Relaxed point defects in AgBeGaTe3 (Cm)

Each is one defect in a periodic cell, named by the atoms that it adds and removes. Nearby atoms may have rearranged, and its site needn't be the most stable one. Unless it was free, the lattice is the bulk crystal's, which may come from another functional.

One interstitial H atom (Ag8Be8Ga8HTe24, charge +1), loosely relaxed in r2SCAN+rVV10:
49
Lattice="2.675 8.3856 -5.531 2.675 -8.3856 -5.531 -11.4582 0 -5.5107" pbc="T T T"
Be -2.402 -0.054 -14.664
Ga -5.541 -2.129 -12.922
Ga -5.526 2.057 -12.936
Ga 1.634 -0.057 -12.796
Te -6.074 -4.227 -11.372
Te -6.071 -0.031 -11.381
Te 0.981 2.068 -11.363
Te -6.068 4.16 -11.389
Te 1.001 -2.169 -11.349
Ag -1.73 -2.121 -11.093
Ag -1.757 2.118 -11.064
Te -2.607 -4.203 -9.486
Te 4.472 -2.149 -9.542
Te -2.595 -0.018 -9.544
Te 4.47 2.053 -9.547
Te -2.599 4.244 -9.518
Be -5.015 -4.245 -9.167
Be 2.102 -2.139 -9.15
Be -4.98 -0.047 -9.186
Be 2.098 2.052 -9.163
Be -4.998 4.165 -9.186
Te -5.642 -6.329 -7.984
Te 1.456 -4.239 -7.995
Te -5.655 -2.131 -8.027
Te 1.451 -0.042 -8.007
Te -5.665 2.054 -8.046
Te 1.461 4.155 -8.009
Te -5.664 6.231 -7.984
Ga -1.075 -4.239 -7.38
Ga -8.199 -2.132 -7.4
Ga -1.097 -0.05 -7.439
Ga -8.205 2.07 -7.387
Ga -1.078 4.159 -7.415
Te -1.633 -2.127 -5.857
Te -1.606 2.049 -5.864
Te -8.74 -0.036 -5.841
Ag -4.28 2.419 -5.772
Ag -4.345 -2.147 -5.659
Ag 2.667 -4.233 -5.551
Ag 2.67 -0.038 -5.571
Ag 2.671 4.138 -5.565
Ag 2.67 8.337 -5.557
H -5.095 1.551 -4.162
Te 1.8 -2.126 -4.01
Te 1.799 2.05 -4.002
Te -5.298 -0.177 -3.888
Be -0.572 -2.141 -3.636
Be -0.573 2.064 -3.625
Te -1.221 -0.042 -2.473

One interstitial H atom (Ag8Be8Ga8HTe24, charge -1), loosely relaxed in r2SCAN+rVV10:
49
Lattice="2.675 8.3856 -5.531 2.675 -8.3856 -5.531 -11.4582 0 -5.5107" pbc="T T T"
Be -2.368 -0.014 -14.711
Ga -5.397 2.653 -13.203
Ga -5.541 -2.044 -12.787
Te 1.018 -2.085 -11.352
Te -5.978 0.149 -11.424
Te 0.99 2.102 -11.36
Te -6.087 -4.195 -11.298
Te -6.177 4.191 -11.171
Ag -1.703 -2.036 -11.058
Ag -8.67 0.051 -11.062
Ag -1.732 2.112 -11.029
Te 4.425 2.044 -9.599
Te -2.525 -4.189 -9.547
Te -2.63 0.016 -9.486
Te -2.641 4.194 -9.464
Te 4.474 -2.071 -9.446
Be -5.047 0.004 -9.182
Be 2.077 2.094 -9.151
Be -4.898 -4.196 -9.141
Be 2.097 -2.07 -9.143
Be -5.023 4.188 -9.027
H -7.771 -4.187 -8.375
Te -5.543 -6.295 -7.975
Te 1.427 -4.197 -8.04
Te -5.543 -2.099 -7.973
Te 1.431 0.006 -7.951
Te 1.43 4.188 -7.972
Te -5.668 2.072 -7.924
Te -5.669 6.304 -7.926
Ga -8.079 -2.627 -7.651
Ga -1.108 -4.199 -7.395
Ga -1.125 -0.015 -7.394
Ga -1.126 4.186 -7.371
Ga -8.214 2.043 -7.259
Te -8.652 -0.152 -5.893
Te -1.684 -2.112 -5.829
Te -1.655 2.073 -5.821
Ag 2.594 -4.196 -5.595
Ag -4.407 -2.106 -5.496
Ag -11.346 -0.062 -5.531
Ag -4.377 2.046 -5.526
Ag 2.543 4.189 -5.478
Te 1.748 -2.053 -4.067
Te -5.301 -0.013 -3.955
Te 1.8 2.062 -3.916
Be -0.6 -2.1 -3.619
Be -0.578 2.063 -3.612
Te -1.244 -0.015 -2.42
Ga -3.801 0.001 -1.861

One interstitial H atom (Ag8Be8Ga8HTe24, charge -3), loosely relaxed in r2SCAN+rVV10:
49
Lattice="2.675 8.3856 -5.531 2.675 -8.3856 -5.531 -11.4582 0 -5.5107" pbc="T T T"
Ag -6.094 -0.034 -16.521
Te -6.725 -2.115 -14.845
Be -2.263 0.013 -14.669
Ga -5.482 2.188 -12.906
Ga -5.316 -1.951 -12.47
Te 1.15 -2.108 -11.356
Te 1.051 2.087 -11.365
Te -6.14 -4.216 -11.285
Te -6.305 0.257 -11.322
Te -5.973 4.286 -11.325
Ag -1.533 -1.871 -10.96
Ag -1.69 2.145 -11.028
H -4.424 -1.912 -10.851
Ag -8.673 4.151 -10.891
Be -4.614 -0.843 -9.958
Te 4.612 2.224 -9.591
Te -2.616 -4.051 -9.47
Te -2.564 0.136 -9.382
Te -2.628 4.222 -9.422
Be 2.347 -1.964 -9.196
Be 2.253 2.172 -9.196
Be -5.01 -4.255 -9.12
Be -5.005 4.244 -9.002
Te 1.611 0.106 -8.222
Te -5.677 -2.129 -8.071
Te 1.395 -4.016 -8.02
Te -5.663 2.164 -7.98
Te -5.601 -6.319 -7.934
Te -5.516 6.378 -7.897
Te 1.522 4.111 -7.786
Ga -8.209 -2.034 -7.421
Ga -8.148 2.191 -7.365
Ga -1.163 -4.132 -7.315
Ga -1.083 4.103 -7.313
Ga -0.951 -0.463 -7.128
Te -8.695 0.049 -5.821
Te -1.685 2.064 -5.793
Ag 2.618 -4.021 -5.62
Ag 2.368 0.058 -5.632
Ag -4.412 2.304 -5.571
Ag -4.727 -1.996 -5.545
Te -2.067 -2.585 -5.406
Te 1.674 -2.038 -3.975
Te -5.236 0.153 -3.959
Te 1.71 2.104 -3.891
Be -0.685 2.227 -3.596
Be -0.684 -2.18 -3.485
Te -1.23 0.042 -2.409
Ga -3.764 0.002 -1.812

One interstitial H atom (Ag8Be8Ga8HTe24, charge -2, atomic moments summing to 0.6 μB), relaxed in r2SCAN+rVV10:
49
Lattice="2.675 8.3856 -5.531 2.675 -8.3856 -5.531 -11.4582 0 -5.5107" pbc="T T T"
Be -2.33 -0.003 -14.709
Ga -5.434 2.638 -13.116
Ga -5.529 -2.021 -12.768
Te 1.042 -2.088 -11.352
Te -5.973 0.176 -11.419
Te 0.972 2.108 -11.386
Te -6.084 -4.194 -11.309
Ag -8.67 0.051 -11.077
Ag -1.753 2.157 -11.086
Ag -1.674 -2.019 -11.019
Te -6.293 4.2 -11.022
Te -2.502 -4.202 -9.572
Te 4.421 2.006 -9.63
Te -2.592 0.07 -9.505
Te -2.69 4.191 -9.464
Te 4.472 -2.062 -9.428
Be -4.876 -4.192 -9.166
Be -5.002 0.015 -9.19
Be 2.09 2.097 -9.204
Be 2.102 -2.063 -9.132
Be -5.07 4.203 -8.978
H -7.805 -4.192 -8.269
Te -5.518 -2.079 -8.051
Te -5.521 -6.294 -8.038
Te 1.441 -4.191 -8.029
Te 1.429 0.024 -7.968
Te 1.426 4.197 -8.008
Te -5.649 2.057 -7.888
Te -5.65 6.339 -7.875
Ga -8.097 -2.635 -7.571
Ga -1.1 -4.199 -7.411
Ga -1.121 -0.006 -7.395
Ga -1.129 4.19 -7.403
Ga -8.201 2.022 -7.239
Te -1.706 -2.115 -5.858
Te -8.638 -0.171 -5.882
Te -1.64 2.086 -5.823
Ag 2.593 -4.207 -5.563
Ag -4.436 -2.167 -5.563
Ag -11.342 -0.092 -5.564
Ag -4.359 2.003 -5.499
Ag 2.438 4.183 -5.483
Te 1.748 -2.041 -4.086
Te -5.269 -0.079 -3.971
Te 1.801 2.044 -3.899
Be -0.585 -2.09 -3.674
Be -0.569 2.068 -3.607
Te -1.238 -0.018 -2.452
Ga -3.788 0 -1.867

One interstitial H atom (Ag8Be8Ga8HTe24, atomic moments summing to 0.6 μB), loosely relaxed in r2SCAN+rVV10:
49
Lattice="2.675 8.3856 -5.531 2.675 -8.3856 -5.531 -11.4582 0 -5.5107" pbc="T T T"
Be -2.408 0.045 -14.68
Ga -5.531 -2.086 -12.903
Ga -5.555 2.094 -12.872
Ga 1.715 -0.075 -12.728
Te -6.016 -4.197 -11.344
Te -6.055 -0.005 -11.322
Te 0.974 2.143 -11.273
Te -6.028 4.219 -11.331
Te 0.882 -2.225 -11.179
Ag 5.277 0.009 -11.086
Ag -1.755 2.12 -11.059
Ag -8.721 -4.272 -11.009
Ag -1.848 -2.187 -11.005
Ag -8.783 0.005 -11.028
Ag -8.738 4.288 -11.04
Te 4.43 -2.069 -9.487
Te -2.572 -0.003 -9.497
Te 4.435 2.083 -9.47
Te -2.598 -4.311 -9.44
Te -2.584 4.193 -9.417
Be -4.985 -4.198 -9.118
Be 2.057 -2.157 -9.062
Be -4.948 0.022 -9.136
Be 2.056 2.147 -9.096
Be -4.986 4.233 -9.118
Te -5.617 -2.071 -7.983
Te 1.453 0.004 -7.953
Te -5.619 2.109 -7.987
Te -5.648 6.319 -7.958
Te -5.689 -6.263 -7.95
Te 1.48 -4.254 -7.907
Te 1.465 4.258 -7.943
Ga -8.164 -2.086 -7.357
Ga -1.081 0.016 -7.377
Ga -8.165 2.097 -7.369
Ga -1.075 -4.242 -7.327
Ga -1.07 4.244 -7.287
Te -1.578 -2.089 -5.828
Te -8.789 0.009 -5.832
Te -1.596 2.097 -5.82
Ag -4.262 -2.392 -5.673
Ag -4.304 2.112 -5.619
H -5.136 -1.507 -4.101
Te 1.883 -2.135 -3.998
Te 1.89 2.159 -4.014
Te -5.348 0.207 -3.865
Be -0.485 -2.073 -3.616
Be -0.477 2.111 -3.628
Te -1.067 0.028 -2.549
